Relaxed crystal structures

V2Si2O7 (P-1), relaxed in r2SCAN+U:
{"group": "P-1", "cell": {"a": 4.639, "b": 5.112, "c": 5.32, "alpha": 105.67, "beta": 96.41, "gamma": 97.98}, "sites": [["V", "2i", 0.4905, 0.3236, 0.6914], ["Si", "2i", 0.095, 0.7724, 0.7707], ["O", "1a", 0, 0, 0], ["O", "2i", 0.2252, 0.4027, 0.3922], ["O", "2i", 0.2888, 0.9319, 0.6031], ["O", "2i", 0.2901, 0.5921, 0.9131]]}
